Relaxed point defects in KNa3Ga4Te6 (C2/m)

Each is one defect in a periodic cell, named by the atoms that it adds and removes. Nearby atoms may have rearranged, and its site needn't be the most stable one. Unless it was free, the lattice is the bulk crystal's, which may come from another functional.

One Na vacancy (Ga36K9Na26Te54, charge -1), relaxed in r2SCAN+rVV10:
125
Lattice="-2.513 -13.0185 8.7453 -5.0015 -13.0185 -8.7423 13.7848 -6.5093 -8.7496" pbc="T T T"
Te 6.133 -19.518 -15.17
Na 7.523 -21.608 -13.124
Na 3.769 -19.522 -13.109
Na 7.527 -17.413 -13.112
Te 4.943 -21.826 -11.075
Te 1.408 -19.521 -11.053
Te 8.924 -19.527 -11.056
Te 4.954 -17.228 -11.056
Te 1.191 -15.308 -11.074
Te 8.714 -15.304 -11.097
Te 5.155 -13.018 -11.03
Ga 2.521 -21.698 -9.95
Ga 2.528 -17.341 -9.965
Ga 10.001 -17.313 -9.968
Ga -1.227 -15.197 -9.958
Ga 6.3 -15.163 -9.988
Ga 6.3 -10.871 -9.987
Ga 6.266 -28.219 -9.937
Ga 6.267 -23.857 -9.937
K 10.014 -13.015 -8.761
K 2.532 -26.036 -8.731
K -1.23 -19.544 -8.734
K 6.271 -19.529 -8.745
K 2.511 -13.018 -8.74
Ga 6.276 -15.199 -7.556
Ga 6.275 -10.835 -7.555
Ga 6.241 -28.184 -7.505
Ga 6.245 -23.894 -7.505
Ga 2.546 -21.745 -7.521
Ga 2.508 -17.355 -7.534
Ga 10.021 -17.357 -7.54
Ga -1.254 -15.197 -7.527
Ga -1.263 -10.835 -7.53
Ga 10.027 -8.667 -7.537
Te 7.388 -26.04 -6.461
Te 3.833 -28.319 -6.388
Te 3.833 -23.753 -6.391
Te 0.101 -21.847 -6.414
Te 7.591 -21.83 -6.434
Te 3.615 -19.527 -6.432
Te 0.082 -17.229 -6.423
Te 7.597 -17.231 -6.419
Te -3.677 -15.319 -6.419
Te 3.848 -15.326 -6.429
Te 11.353 -15.316 -6.427
Te -0.148 -13.017 -6.429
Te 7.372 -13.017 -6.434
Te -3.69 -10.731 -6.443
Te 3.846 -10.717 -6.425
Te 11.351 -10.721 -6.433
Te 0.076 -8.81 -6.414
Te 7.603 -8.809 -6.419
Na 1.323 -28.095 -4.369
Na 1.337 -23.992 -4.361
Na 8.687 -23.992 -4.379
Na -2.505 -21.615 -4.369
Na 5.021 -21.64 -4.38
Na -6.257 -19.526 -4.368
Na 1.263 -19.535 -4.364
Na 8.754 -19.527 -4.378
Na -2.502 -17.445 -4.373
Na 5.023 -17.444 -4.373
Na 1.262 -15.105 -4.375
Na 8.765 -15.1 -4.373
Na -2.52 -13.002 -4.376
Na 5.021 -13.026 -4.376
Na 1.256 -10.93 -4.368
Na 8.774 -10.939 -4.381
Na -2.574 -8.575 -4.388
Na 5.03 -8.598 -4.382
Na 1.251 -6.508 -4.372
Na 5.024 -4.421 -4.379
Te 6.196 -23.754 -2.356
Te -4.855 -26.038 -2.306
Te -1.319 -23.739 -2.334
Te -5.089 -21.832 -2.312
Te 2.445 -21.822 -2.309
Te 9.926 -21.846 -2.334
Te -1.098 -19.532 -2.309
Te 6.403 -19.536 -2.315
Te -5.09 -17.216 -2.316
Te 2.437 -17.231 -2.323
Te 9.943 -17.227 -2.337
Te -1.321 -15.317 -2.323
Te 6.19 -15.318 -2.315
Te 2.658 -13.019 -2.305
Te 10.172 -13.02 -2.319
Te -1.34 -10.707 -2.327
Te 6.193 -10.722 -2.321
Te 2.437 -8.805 -2.325
Te -1.103 -6.515 -2.314
Te 2.436 -4.214 -2.314
Ga -3.736 -23.854 -1.215
Ga 0.022 -21.715 -1.216
Ga 7.481 -21.744 -1.221
Ga 7.522 -17.368 -1.211
Ga 0.011 -17.348 -1.216
Ga -3.747 -15.191 -1.211
Ga 3.768 -15.198 -1.209
Ga 3.771 -10.835 -1.214
Ga 0.007 -8.691 -1.22
Ga 0 -4.333 -1.223
K -3.758 -19.529 -0.002
K 3.772 -19.526 0.007
K 11.251 -19.539 -0.016
K -0.012 -13.008 -0.007
Ga -0.016 -21.715 1.215
Ga -0.022 -17.351 1.215
Ga 7.553 -17.31 1.217
Ga -3.769 -15.205 1.22
Ga 3.753 -15.197 1.221
Ga 3.749 -10.838 1.218
Ga -0.011 -8.695 1.212
Ga -0.012 -4.332 1.209
Te 1.098 -19.528 2.306
Te -2.44 -17.241 2.333
Te 5.102 -17.217 2.318
Te 1.318 -15.317 2.315
Te -2.657 -13.025 2.316
Te 4.86 -13.015 2.309
Te 1.321 -10.725 2.325
Te 1.104 -6.511 2.299
Na -1.264 -15.112 4.374
Na 2.51 -13.027 4.369
Na -1.268 -10.93 4.379
